Relaxed surfaces of TiSiPt (F-43m)

Miller indices refer to the conventional cell with roughly a = 5.8 Å. A slab's termination, or an adsorbate's site, needn't be the most stable one. Unless it was free, the lattice is the bulk crystal's, which may come from another functional.

A (111) slab (5 Pt, 5 Si and 5 Ti atoms), relaxed in r2SCAN with the first 7 atoms held:
15
Lattice="4.149 0 0 -2.0745 3.5932 0 0 0 29.9445" pbc="T T F"
Pt 0 0 11.585
Ti 0 2.395 12.432
Si 0 0 14.125
Pt 0 2.395 14.972
Ti 2.075 1.198 15.819
Si 0 2.395 17.513
Pt 2.075 1.198 18.36
Si 0 2.395 7.696
Pt 2.075 1.198 8.248
Ti 0 0 9.015
Si 2.075 1.198 10.764
Ti 0 0 19.197
Si 2.075 1.198 20.933
Pt 0 0 21.741
Ti 0 2.395 22.481

A (511) slab (10 Pt, 10 Si and 10 Ti atoms), relaxed in r2SCAN with the first 12 atoms held:
30
Lattice="4.149 0 0 -2.0745 10.7795 0 0 0 25.4276" pbc="T T F"
Si 2.075 1.996 10.738
Pt 2.075 8.384 11.02
Ti 0 3.992 11.302
Si 2.075 5.989 11.867
Pt 0 1.597 12.149
Ti 0 7.985 12.432
Si 2.075 9.981 12.996
Pt 0 5.589 13.278
Ti 2.075 1.198 13.561
Si 0 3.194 14.125
Pt 0 9.582 14.408
Ti 2.075 5.19 14.69
Si 0 1.332 7.731
Ti 2.075 2.97 7.759
Pt 0 7.067 7.843
Si 0 4.676 8.463
Pt 2.075 0.546 8.797
Ti 2.075 6.765 9.095
Si 0 8.883 9.515
Pt 2.074 4.374 9.93
Ti 2.075 10.755 10.153
Si 0 7.217 15.28
Pt 2.075 2.779 15.485
Ti 2.075 9.193 15.858
Si 2.075 0.454 16.451
Pt 2.074 6.788 16.636
Ti 0 2.633 16.977
Si 2.074 4.341 17.47
Pt 0 0.175 17.633
Ti 0 5.892 17.793

A (331) slab (10 Pt, 10 Si and 10 Ti atoms), relaxed in r2SCAN with the first 12 atoms held:
30
Lattice="4.149 0 0 2.0745 9.0426 0 0 0 27.4882" pbc="T T F"
Si 4.149 3.807 11.388
Pt 2.075 2.38 11.725
Ti 4.149 0.952 12.061
Si 2.075 7.139 12.735
Pt 4.149 5.711 13.071
Ti 2.075 4.283 13.408
Si 2.075 1.428 14.081
Pt 0 0 14.417
Ti 4.149 7.615 14.754
Si 4.149 4.759 15.427
Pt 2.075 3.331 15.763
Ti 4.149 1.904 16.1
Si 4.151 2.552 7.695
Pt 2.078 1.314 7.871
Ti 2.078 8.861 8.03
Si 2.077 6.1 8.829
Pt 4.153 4.74 9.047
Ti 2.075 3.344 9.316
Si 2.076 0.429 10.087
Pt 2.075 8.086 10.405
Ti 4.151 6.661 10.71
Si 2.075 8.123 16.8
Pt 4.149 6.707 17.088
Ti 2.075 5.283 17.394
Si 2.075 2.302 18.143
Pt 4.149 0.93 18.484
Ti 4.148 8.508 18.842
Si 4.148 5.581 19.382
Pt 2.072 4.223 19.623
Ti 4.146 2.881 20.062

A (100) slab (10 Pt, 10 Si and 10 Ti atoms), relaxed in r2SCAN:
30
Lattice="5.8676 0 0 0 5.8676 0 0 0 29.3691" pbc="T T F"
Pt 1.467 4.401 7.711
Si 2.954 0.02 8.838
Ti 5.677 0.191 8.796
Ti 3.125 2.743 8.796
Si 5.847 2.914 8.838
Pt 1.467 1.467 10.312
Pt 4.401 4.401 10.312
Si 5.862 0.005 11.745
Si 2.939 2.928 11.745
Ti 2.937 0.004 11.757
Ti 5.864 2.93 11.757
Pt 4.401 1.467 13.223
Pt 1.467 4.401 13.209
Ti 0.005 0 14.685
Si 2.933 0 14.685
Si 0.001 2.934 14.685
Ti 2.929 2.934 14.685
Pt 4.401 4.401 16.146
Pt 1.467 1.467 16.16
Si 2.939 2.939 17.624
Ti 5.864 2.938 17.612
Ti 2.937 5.863 17.612
Si 5.862 5.862 17.624
Pt 4.401 1.467 19.057
Pt 1.467 4.401 19.057
Si 5.847 2.954 20.531
Si 2.954 5.847 20.531
Ti 3.125 3.124 20.573
Ti 5.677 5.677 20.573
Pt 1.467 1.467 21.658

A (311) slab (9 Pt, 9 Si and 9 Ti atoms), relaxed in r2SCAN with the first 12 atoms held:
27
Lattice="4.149 0 0 -2.0745 6.8804 0 0 0 30.1801" pbc="T T F"
Ti 2.075 0.625 12.215
Pt 0 5.004 12.657
Si 0 2.502 13.1
Ti 2.075 4.378 13.984
Pt 2.075 1.876 14.427
Si 0 6.255 14.869
Ti 0 1.251 15.753
Pt 2.075 5.629 16.196
Si 2.075 3.127 16.638
Ti 0 5.004 17.523
Pt 0 2.502 17.965
Si 0 0 18.407
Pt 2.075 0.654 7.563
Si 0 5.154 7.989
Ti 0 0.051 8.681
Pt 2.075 4.463 9.143
Si 2.075 1.994 9.581
Ti 0 3.747 10.428
Pt 0 1.254 10.91
Si 2.075 5.635 11.349
Ti 2.075 1.891 19.267
Pt 0 6.244 19.709
Si 0 3.805 20.212
Ti 2.075 5.741 21.177
Pt 2.075 3.18 21.458
Si 2.075 0.616 21.88
Ti 0 2.115 22.445

A (310) slab (11 Pt, 11 Si and 11 Ti atoms), relaxed in r2SCAN:
33
Lattice="5.8676 0 0 0 9.2775 0 0 0 23.9775" pbc="T T F"
Si 3.038 0.135 7.538
Ti 5.543 0.408 7.476
Pt 1.543 4.515 7.543
Ti 3.133 2.644 8.245
Si 5.855 2.819 8.29
Pt 4.419 7.506 8.383
Si 3.001 5.592 9.149
Ti 5.864 5.552 9.184
Pt 1.426 0.957 9.254
Ti 2.906 8.346 10.139
Si 0.008 8.356 10.106
Pt 4.395 3.717 10.171
Pt 1.449 6.495 11.041
Si 2.926 1.865 11.072
Ti 5.843 1.858 11.094
Pt 4.391 0 11.989
Ti 2.907 4.639 11.989
Si 5.862 4.639 11.989
Pt 1.449 2.783 12.937
Si 2.926 7.413 12.905
Ti 5.843 7.42 12.883
Ti 2.906 0.932 13.839
Pt 4.395 5.561 13.806
Si 0.008 0.921 13.871
Pt 1.426 8.321 14.724
Si 3.001 3.685 14.828
Ti 5.864 3.725 14.793
Pt 4.419 1.771 15.595
Si 5.855 6.459 15.688
Ti 3.133 6.634 15.732
Pt 1.543 4.763 16.434
Si 3.038 9.142 16.439
Ti 5.543 8.869 16.502

A (210) slab (20 Pt, 20 Si and 20 Ti atoms), relaxed in r2SCAN with the first 22 atoms held:
60
Lattice="7.1863 0 0 -2.3954 10.7128 0 0 0 27.8204" pbc="T T F"
Ti 4.791 1.071 11.942
Si 5.989 3.749 11.942
Ti 0 6.428 11.942
Si 1.198 9.106 11.942
Pt 3.593 3.214 12.598
Pt -1.198 8.57 12.598
Si 0 0 13.254
Ti 1.198 2.678 13.254
Si 2.395 5.356 13.254
Ti 3.593 8.035 13.254
Pt 0 4.821 13.91
Pt 2.395 10.177 13.91
Si 3.593 1.607 14.566
Ti 4.791 4.285 14.566
Si -1.198 6.963 14.566
Ti 0 9.641 14.566
Pt 1.198 1.071 15.222
Pt 3.593 6.428 15.222
Ti 5.989 0.536 15.878
Si 0 3.214 15.878
Ti 1.198 5.892 15.878
Si 2.395 8.57 15.878
Pt 5.894 2.036 7.584
Ti 3.485 1.443 8.023
Si 4.755 4.07 8.111
Si 0.013 9.643 8.077
Ti -0.685 7.163 8.206
Pt 2.428 3.669 8.772
Pt 4.798 9.059 8.761
Ti 2.24 8.489 9.232
Si 5.971 0.403 9.33
Ti 0.002 3.221 9.326
Si 1.277 5.843 9.31
Pt -1.177 5.373 9.946
Pt 3.587 0 10.049
Si 2.381 2.129 10.645
Ti 3.617 4.835 10.617
Si 4.768 7.482 10.586
Ti -1.227 10.181 10.637
Pt 0.001 1.609 11.295
Pt 2.405 6.977 11.285
Pt 4.784 2.693 16.537
Pt 0.01 8.041 16.52
Ti 2.405 2.148 17.207
Si 3.58 4.807 17.218
Ti 4.802 7.501 17.175
Si -1.183 10.14 17.189
Pt 3.587 9.652 17.774
Pt 1.205 4.288 17.876
Si 4.667 0.974 18.484
Ti 5.997 3.777 18.497
Si -0.049 6.443 18.499
Ti 1.239 8.907 18.602
Pt 4.744 5.924 19.045
Pt 2.334 0.435 19.056
Ti 2.229 5.888 19.606
Si 1.062 2.457 19.672
Si 3.585 8.075 19.779
Ti 4.729 10.51 19.805
Pt 5.968 1.99 20.215

A (221) slab (11 Pt, 11 Si and 11 Ti atoms), relaxed in r2SCAN with the first 13 atoms held:
33
Lattice="4.149 0 0 0 12.4471 0 0 0 25.4573" pbc="T T F"
Pt 0 11.756 10.773
Si 0 4.149 11.262
Ti 2.075 10.373 11.262
Pt 2.075 2.766 11.751
Ti 0 1.383 12.24
Si 2.075 7.607 12.24
Pt 0 6.224 12.729
Ti 2.075 4.841 13.218
Si 0 11.064 13.218
Pt 2.075 9.681 13.707
Si 2.075 2.075 14.196
Ti 0 8.298 14.196
Pt 0 0.692 14.685
Si 0 2.504 7.69
Pt 2.075 1.276 8.005
Ti 0 12.257 8.343
Si 2.075 6.088 8.667
Pt 0 4.796 8.867
Ti 2.075 3.417 9.249
Si 0 9.622 9.43
Pt 2.075 8.295 9.805
Ti 0 6.933 10.238
Si 2.075 0.649 10.32
Ti 2.075 11.775 15.133
Si 0 5.476 15.217
Pt 2.075 4.102 15.672
Ti 0 2.711 16.18
Si 2.075 8.934 16.171
Pt 0 7.59 16.64
Ti 2.075 6.218 17.023
Si 0 12.274 17.075
Pt 2.075 10.97 17.471
Ti 0 9.677 18.04

A (531) slab (11 Pt, 11 Si and 11 Ti atoms), relaxed in r2SCAN with the first 12 atoms held:
33
Lattice="7.1863 0 0 -1.1977 7.0858 0 0 0 25.362" pbc="T T F"
Ti 3.593 5.466 11.069
Pt 3.593 0.607 11.317
Si 2.395 2.834 11.565
Ti 1.198 0.202 12.061
Pt 0 2.429 12.309
Si 5.989 4.656 12.557
Ti 4.791 2.025 13.053
Pt 3.593 4.251 13.301
Si 2.395 6.478 13.549
Ti 1.198 3.847 14.045
Pt 0 6.074 14.293
Si 0 1.215 14.541
Pt 2.355 0.252 7.607
Si 1.183 2.338 7.848
Ti 5.88 6.883 8.121
Pt 6.027 2.133 8.443
Si 4.803 4.396 8.583
Ti 3.619 1.825 9.071
Pt 2.396 4.013 9.334
Si 1.221 6.171 9.67
Ti -0.017 3.643 10.059
Pt 5.991 5.871 10.362
Si 5.979 0.985 10.586
Ti 4.792 5.677 15.022
Pt 4.766 0.842 15.234
Si 3.541 2.98 15.584
Ti 2.401 0.266 16.161
Pt 1.181 2.584 16.261
Si -0.056 4.812 16.507
Ti 5.984 2.125 17.027
Pt 4.758 4.415 17.119
Si 3.571 6.698 17.438
Ti 2.219 4.517 17.612

A (210) slab (20 Pt, 20 Si and 20 Ti atoms), relaxed in r2SCAN:
60
Lattice="5.8676 0 0 0 13.1204 0 0 0 27.8204" pbc="T T F"
Pt 4.423 1.874 7.55
Ti 0.155 0.016 8.02
Si 2.952 13.078 8.007
Si 0.107 6.675 8.21
Ti 2.61 6.972 8.173
Pt 4.483 11.186 8.749
Pt 1.472 4.666 8.775
Ti 0.161 9.097 9.245
Ti 2.9 2.625 9.325
Si 0.053 2.681 9.293
Si 2.98 9.271 9.342
Pt 1.44 0.658 10.022
Pt 4.356 7.248 10.021
Si 2.931 5.27 10.609
Ti 5.827 5.257 10.643
Si 0.025 11.78 10.612
Ti 2.936 11.801 10.599
Pt 4.372 3.295 11.279
Pt 1.449 9.849 11.305
Ti 5.84 1.325 11.942
Si 5.855 7.885 11.949
Si 2.927 1.312 11.953
Ti 2.901 7.877 11.965
Pt 1.448 5.904 12.601
Pt 4.4 12.459 12.582
Ti 2.91 3.939 13.248
Si 5.85 3.939 13.254
Si 2.926 10.505 13.261
Ti 5.857 10.499 13.262
Pt 1.452 1.967 13.906
Pt 4.386 8.529 13.914
Si 2.916 6.558 14.567
Ti 5.844 6.557 14.573
Ti 2.924 13.118 14.558
Si 5.859 13.112 14.559
Pt 4.382 4.592 15.22
Pt 1.466 11.158 15.239
Si 2.921 2.611 15.871
Ti 5.835 2.62 15.855
Ti 2.906 9.171 15.879
Si 5.86 9.184 15.868
Pt 4.383 0.647 16.515
Pt 1.438 7.202 16.541
Ti 2.893 5.239 17.178
Si 5.864 5.226 17.211
Ti 0.002 11.816 17.222
Si 2.959 11.837 17.208
Pt 1.422 3.248 17.8
Pt 4.374 9.838 17.798
Si 0.047 1.225 18.478
Si 2.987 7.816 18.527
Ti 5.834 7.871 18.496
Ti 3.094 1.399 18.576
Pt 4.405 5.83 19.045
Pt 1.55 12.431 19.071
Ti 5.544 3.524 19.647
Si 3.041 3.821 19.61
Si 0.018 10.538 19.813
Ti 3.089 10.481 19.8
Pt 1.489 8.623 20.271

A (110) slab (7 Pt, 7 Si and 7 Ti atoms), relaxed in r2SCAN:
21
Lattice="4.149 0 0 0 5.8676 0 0 0 27.1471" pbc="T T F"
Ti 0 5.796 7.32
Pt 2.075 1.416 7.495
Si 0 2.794 7.459
Si 2.075 0.008 9.431
Ti 2.075 2.989 9.425
Pt 0 4.456 9.434
Ti 0 0.039 11.5
Pt 2.075 1.494 11.5
Si 0 2.962 11.507
Si 2.075 0.03 13.574
Ti 2.075 2.966 13.574
Pt 0 4.436 13.574
Ti 0 0.039 15.647
Pt 2.075 1.494 15.647
Si 0 2.962 15.64
Si 2.075 0.008 17.716
Ti 2.075 2.989 17.722
Pt 0 4.456 17.713
Pt 2.075 1.416 19.652
Si 0 2.794 19.688
Ti 0 5.796 19.827

A (211) slab (10 Pt, 10 Si and 10 Ti atoms), relaxed in r2SCAN with the first 9 atoms held:
30
Lattice="4.149 0 0 0 10.163 0 0 0 26.6772" pbc="T T F"
Pt 0 0.847 12.141
Ti 0 3.388 12.141
Si 0 8.469 12.141
Ti 2.075 0 13.339
Si 2.075 5.082 13.339
Pt 2.075 7.622 13.339
Si 0 1.694 14.536
Pt 0 4.235 14.536
Ti 0 6.775 14.536
Si 0 2.078 7.865
Ti 2.075 3.663 8.478
Pt 2.075 1.047 8.658
Si 2.075 8.693 8.869
Ti 0 0.06 9.705
Si 0 5.12 9.747
Pt 0 7.699 9.761
Ti 2.075 6.759 10.906
Si 2.075 1.736 10.994
Pt 2.075 4.231 10.965
Pt 2.075 0.849 15.733
Ti 2.075 3.38 15.721
Si 2.075 8.478 15.746
Si 0 5.114 16.944
Pt 0 7.622 16.93
Ti 0 10.146 16.908
Pt 2.075 4.274 18.102
Ti 2.075 6.792 18.06
Si 2.075 1.683 18.183
Pt 0 0.975 19.173
Ti 0 3.414 19.17

A (210) slab (10 Pt, 10 Si and 10 Ti atoms), relaxed in r2SCAN with the first 12 atoms held:
30
Lattice="5.8676 0 0 -2.9338 6.5602 0 0 0 27.1644" pbc="T T F"
Ti 0 1.312 11.286
Si 2.934 1.312 11.286
Pt 1.467 5.904 11.942
Si 0 3.936 12.598
Ti 2.934 3.936 12.598
Pt 1.467 1.968 13.254
Si 0 0 13.91
Ti 2.934 0 13.91
Pt -1.467 4.592 14.566
Ti 0 2.624 15.222
Si 2.934 2.624 15.222
Pt 4.401 0.656 15.878
Ti 5.576 0.396 7.52
Si 3.083 0.088 7.554
Pt 1.528 4.64 8.118
Ti 3.089 2.544 8.575
Si 0.066 2.692 8.677
Pt 1.46 0.672 9.352
Si 2.968 5.247 9.946
Ti 0.002 5.235 9.977
Pt 4.389 3.283 10.635
Si 0.013 5.267 16.546
Ti 2.926 5.25 16.549
Pt 1.45 3.286 17.159
Ti 2.943 1.347 17.832
Si 0.077 1.25 17.859
Pt -1.414 5.869 18.416
Ti 0.163 3.946 19.159
Si 2.988 3.952 19.166
Pt 4.476 2.034 19.624

A (100) slab (5 Pt, 5 Si and 5 Ti atoms), relaxed in r2SCAN with the first 6 atoms held:
15
Lattice="4.149 0 0 0 4.149 0 0 0 27.9022" pbc="T T F"
Ti 0 0 11.751
Si 2.075 2.075 11.751
Pt 0 2.075 13.218
Si 0 0 14.685
Ti 2.075 2.075 14.685
Pt 2.075 0 16.151
Pt 0 2.075 7.551
Si 0 0 8.754
Ti 2.075 2.075 8.864
Pt 2.075 0 10.304
Ti 0 0 17.607
Si 2.075 2.075 17.624
Pt 0 2.075 19.048
Si 0 0 20.545
Ti 2.075 2.075 20.578

A (221) slab (22 Pt, 22 Si and 22 Ti atoms), relaxed in r2SCAN with the first 24 atoms held:
66
Lattice="8.2981 0 0 0 12.4471 0 0 0 24.9683" pbc="T T F"
Pt 2.075 2.766 10.773
Pt 6.224 2.766 10.773
Ti 0 1.383 11.262
Ti 4.149 1.383 11.262
Si 2.075 7.607 11.262
Si 6.224 7.607 11.262
Pt 0 6.224 11.751
Pt 4.149 6.224 11.751
Ti 2.075 4.841 12.24
Ti 6.224 4.841 12.24
Si 0 11.064 12.24
Si 4.149 11.064 12.24
Pt 2.075 9.681 12.729
Pt 6.224 9.681 12.729
Si 2.075 2.075 13.218
Si 6.224 2.075 13.218
Ti 0 8.298 13.218
Ti 4.149 8.298 13.218
Pt 0 0.692 13.707
Pt 4.149 0.692 13.707
Si 0 5.532 14.196
Si 4.149 5.532 14.196
Ti 2.075 11.756 14.196
Ti 6.224 11.756 14.196
Si 2.098 6.029 7.712
Si 6.184 6.048 7.721
Ti 6.21 10.999 7.799
Pt 4.147 4.699 7.992
Pt 8.287 4.893 7.993
Ti 6.343 3.367 8.234
Ti 1.939 3.337 8.255
Si 4.145 9.622 8.402
Si 8.281 9.629 8.386
Ti 4.121 1.94 8.667
Pt 2.077 8.302 8.835
Pt 6.205 8.272 8.851
Si 2.012 0.672 9.26
Si 6.287 0.726 9.319
Ti 4.133 6.938 9.26
Ti 0.002 7.001 9.3
Pt 4.15 11.79 9.723
Pt 8.288 11.788 9.748
Ti 2.079 10.416 10.23
Si 4.137 4.15 10.333
Si 0.006 4.15 10.309
Ti 6.209 10.383 10.33
Pt 2.074 4.155 14.657
Pt 6.224 4.154 14.656
Ti 0.001 2.766 15.137
Ti 4.149 2.768 15.136
Si 2.075 8.907 15.216
Si 6.224 8.905 15.221
Pt 0.001 7.559 15.676
Pt 4.149 7.558 15.676
Ti 2.074 6.132 16.209
Ti 6.224 6.131 16.209
Si 0 12.407 16.239
Si 4.149 12.407 16.239
Pt 2.075 10.988 16.513
Pt 6.223 10.989 16.513
Ti 0 9.683 17.048
Ti 4.149 9.682 17.048
Si 2.074 3.393 17.101
Si 6.224 3.393 17.1
Pt 0 2.149 17.412
Pt 4.149 2.148 17.409
